Relaxed crystal structures

La10Se9S10 (P-4), relaxed in r2SCAN:
{"group": "P-4", "cell": {"a": 9.278, "c": 8.417}, "sites": [["La", "4h", 0.1053, 0.197, 0.2954], ["La", "4h", 0.2949, 0.5949, 0.2751], ["La", "2g", 0, 0.5, 0.7201], ["S", "4h", 0.1027, 0.195, 0.6382], ["S", "4h", 0.2979, 0.5966, 0.6331], ["S", "2g", 0, 0.5, 0.369], ["Se", "4h", 0.2814, 0.0712, 0.0007], ["Se", "4h", 0.1856, 0.3679, 0.0003], ["Se", "1c", 0.5, 0.5, 0]]}

La2(SO4)(SeO3)2 (C2/c), relaxed in r2SCAN:
{"group": "C2/c", "cell": {"a": 17.246, "b": 7.2, "c": 8.293, "beta": 123.47}, "sites": [["La", "8f", 0.8121, 0.9064, 0.2673], ["Se", "8f", 0.8758, 0.4256, 0.2011], ["S", "4e", 0, 0.889, 0.25], ["O", "8f", 0.8237, 0.2537, 0.2524], ["O", "8f", 0.7828, 0.5839, 0.1083], ["O", "8f", 0.8578, 0.3705, 0.9867], ["O", "8f", 0.9768, 0.7787, 0.367], ["O", "8f", 0.9168, 1.0072, 0.1234]]}

La2(SeO3)3 (Cc), relaxed in r2SCAN:
{"group": "Cc", "cell": {"a": 17.874, "b": 7.176, "c": 8.311, "beta": 125.67}, "sites": [["La", "4a", 0.81, 0.9138, 0.262], ["La", "4a", 0.1846, 0.9212, 0.2053], ["Se", "4a", 0.871, 0.4303, 0.1921], ["Se", "4a", 0.1158, 0.4229, 0.2677], ["O", "4a", 0.8196, 0.2605, 0.2411], ["O", "4a", 0.174, 0.2601, 0.23], ["O", "4a", 0.7822, 0.5925, 0.0953], ["O", "4a", 0.2019, 0.5909, 0.3701], ["O", "4a", 0.8509, 0.3756, 0.9746], ["O", "4a", 0.1281, 0.3515, 0.4756], ["Se", "4a", 0.9893, 0.8347, 0.2425], ["O", "4a", 0.8985, 0.9837, 0.1032], ["O", "4a", 0.0869, 0.9634, 0.3357], ["O", "4a", 0.9794, 0.8249, 0.4308]]}

La2(SeO3)2(SeO4) (C2/c), relaxed in r2SCAN:
{"group": "C2/c", "cell": {"a": 17.709, "b": 7.213, "c": 8.36, "beta": 123.05}, "sites": [["La", "8f", 0.8087, 0.9084, 0.2631], ["Se", "8f", 0.8717, 0.4263, 0.1955], ["Se", "4e", 0, 0.887, 0.25], ["O", "8f", 0.8244, 0.2572, 0.2577], ["O", "8f", 0.7823, 0.5857, 0.1095], ["O", "8f", 0.8487, 0.3704, 0.9785], ["O", "8f", 0.9727, 0.7706, 0.3795], ["O", "8f", 0.9087, 0.0147, 0.115]]}

La2(SeO3)3 (P-1), relaxed in r2SCAN:
{"group": "P-1", "cell": {"a": 9.698, "b": 7.222, "c": 8.107, "alpha": 91.7, "beta": 120.59, "gamma": 112.72}, "sites": [["La", "2i", 0.657, 0.7402, 0.2953], ["La", "2i", 0.3989, 0.1168, 0.2304], ["Se", "2i", 0.7621, 0.303, 0.2106], ["Se", "2i", 0.2612, 0.5592, 0.2853], ["Se", "2i", 0.9831, 0.8209, 0.2293], ["O", "2i", 0.6418, 0.0707, 0.2365], ["O", "2i", 0.3609, 0.4411, 0.2329], ["O", "2i", 0.5857, 0.3721, 0.1014], ["O", "2i", 0.4389, 0.8107, 0.3858], ["O", "2i", 0.7591, 0.2314, 0.0103], ["O", "2i", 0.2951, 0.5201, 0.5047], ["O", "2i", 0.8168, 0.8941, 0.1145], ["O", "2i", 0.1802, 0.0506, 0.3358], ["O", "2i", 0.965, 0.7786, 0.4219]]}

La2(SeO3)2(SeO4) (C2/c), relaxed in r2SCAN:
{"group": "C2/c", "cell": {"a": 19.055, "b": 7.059, "c": 8.507, "beta": 128.27}, "sites": [["La", "8f", 0.8085, 0.9324, 0.2729], ["Se", "8f", 0.8681, 0.4388, 0.2195], ["Se", "4e", 0, 0.0598, 0.25], ["O", "8f", 0.8385, 0.287, 0.324], ["O", "8f", 0.7805, 0.5991, 0.1216], ["O", "8f", 0.8256, 0.3362, 0.9975], ["O", "8f", 0.977, 0.1821, 0.0589], ["O", "8f", 0.9074, 0.9369, 0.1553]]}

La4O4(Se2)(SeO3) (P-1), relaxed in r2SCAN:
{"group": "P-1", "cell": {"a": 8.295, "b": 8.323, "c": 8.034, "alpha": 75.54, "beta": 75.35, "gamma": 90.52}, "sites": [["La", "2i", 0.9068, 0.9273, 0.3398], ["La", "2i", 0.4311, 0.9091, 0.3335], ["La", "2i", 0.9118, 0.3989, 0.3578], ["La", "2i", 0.4104, 0.4168, 0.3242], ["O", "2i", 0.1355, 0.8803, 0.479], ["O", "2i", 0.6196, 0.8752, 0.5163], ["O", "2i", 0.127, 0.3707, 0.5057], ["O", "2i", 0.616, 0.3744, 0.5069], ["Se", "2i", 0.2179, 0.3092, 0.9638], ["O", "2i", 0.1241, 0.2141, 0.1816], ["O", "2i", 0.2629, 0.1499, 0.8656], ["O", "2i", 0.4082, 0.3718, 0.9732], ["Se", "2i", 0.7062, 0.2248, 0.162], ["Se", "2i", 0.8142, 0.2841, 0.8533]]}

La2(SO4)(SeO3)2 (C2/c), relaxed in r2SCAN:
{"group": "C2/c", "cell": {"a": 18.627, "b": 7.052, "c": 8.45, "beta": 128.67}, "sites": [["La", "8f", 0.8111, 0.9355, 0.2766], ["Se", "8f", 0.8709, 0.438, 0.2209], ["S", "4e", 0, 0.0553, 0.25], ["O", "8f", 0.8418, 0.2909, 0.3316], ["O", "8f", 0.7814, 0.5999, 0.1215], ["O", "8f", 0.8246, 0.3322, -0.0035], ["O", "8f", 0.9805, 0.1699, 0.0807], ["O", "8f", 0.9163, 0.9388, 0.1657]]}

La4O4(SeO3)Se (P-1), relaxed in r2SCAN:
{"group": "P-1", "cell": {"a": 8.263, "b": 8.345, "c": 7.12, "alpha": 80.36, "beta": 74.08, "gamma": 91.91}, "sites": [["La", "2i", 0.9221, 0.9102, 0.3267], ["La", "2i", 0.4172, 0.9014, 0.3208], ["La", "2i", 0.9218, 0.3942, 0.3179], ["La", "2i", 0.4144, 0.3984, 0.3249], ["O", "2i", 0.1341, 0.873, 0.4913], ["O", "2i", 0.6212, 0.8714, 0.4995], ["O", "2i", 0.1246, 0.3778, 0.5204], ["O", "2i", 0.6233, 0.3777, 0.4927], ["Se", "2i", 0.2374, 0.2681, 0.9666], ["O", "2i", 0.1751, 0.1843, 0.2108], ["O", "2i", 0.4481, 0.3132, 0.9291], ["O", "2i", 0.1685, 0.4572, 0.983], ["Se", "2i", 0.7702, 0.14, 0.0369]]}

La2(SeO3)3 (Pnma), relaxed in r2SCAN:
{"group": "Pnma", "cell": {"a": 8.477, "b": 14.324, "c": 7.1}, "sites": [["La", "8d", 0.1987, 0.0639, 0.1813], ["Se", "4c", 0.4573, 0.25, 0.4081], ["Se", "8d", 0.0477, 0.1245, 0.6799], ["O", "4c", 0.1566, 0.25, 0.0683], ["O", "8d", 0.0572, 0.6557, 0.7618], ["O", "8d", 0.0745, 0.0404, 0.8509], ["O", "8d", 0.1149, 0.575, 0.413], ["O", "8d", 0.2004, 0.0974, 0.534]]}

La2(SeO3)3 (Cc), relaxed in r2SCAN:
{"group": "Cc", "cell": {"a": 14.2, "b": 7.165, "c": 8.544, "beta": 98.06}, "sites": [["La", "4a", 0.812, 0.9279, 0.209], ["La", "4a", 0.1889, 0.9336, 0.2897], ["Se", "4a", 0.8793, 0.4286, 0.0765], ["Se", "4a", 0.1219, 0.4507, 0.4106], ["O", "4a", 0.842, 0.2782, 0.2095], ["O", "4a", 0.1544, 0.2858, 0.2847], ["O", "4a", 0.7951, 0.602, 0.0825], ["O", "4a", 0.214, 0.6072, 0.4088], ["O", "4a", 0.8332, 0.3525, 0.8952], ["O", "4a", 0.1597, 0.3614, 0.5922], ["Se", "4a", 0.0017, 0.876, 0.0125], ["O", "4a", 0.9021, 0.0079, 0.9741], ["O", "4a", 0.0966, 0.0242, 0.016], ["O", "4a", 0.0012, 0.8559, 0.2105]]}

La2(SeO3)3 (P-1), relaxed in r2SCAN:
{"group": "P-1", "cell": {"a": 9.885, "b": 7.182, "c": 8.073, "alpha": 88.3, "beta": 121.88, "gamma": 110.82}, "sites": [["La", "2i", 0.6014, 0.7258, 0.2662], ["La", "2i", 0.3387, 0.0847, 0.2045], ["Se", "2i", 0.7206, 0.3024, 0.2133], ["Se", "2i", 0.2519, 0.5596, 0.2895], ["Se", "2i", 0.9881, 0.0884, 0.2676], ["O", "2i", 0.6402, 0.0913, 0.2847], ["O", "2i", 0.3547, 0.4359, 0.2488], ["O", "2i", 0.5446, 0.3682, 0.1167], ["O", "2i", 0.4299, 0.7946, 0.4047], ["O", "2i", 0.6738, 0.2108, 0.989], ["O", "2i", 0.2518, 0.4713, 0.4838], ["O", "2i", 0.8157, 0.8531, 0.1677], ["O", "2i", 0.1743, 0.046, 0.3734], ["O", "2i", 0.9649, 0.1556, 0.0554]]}
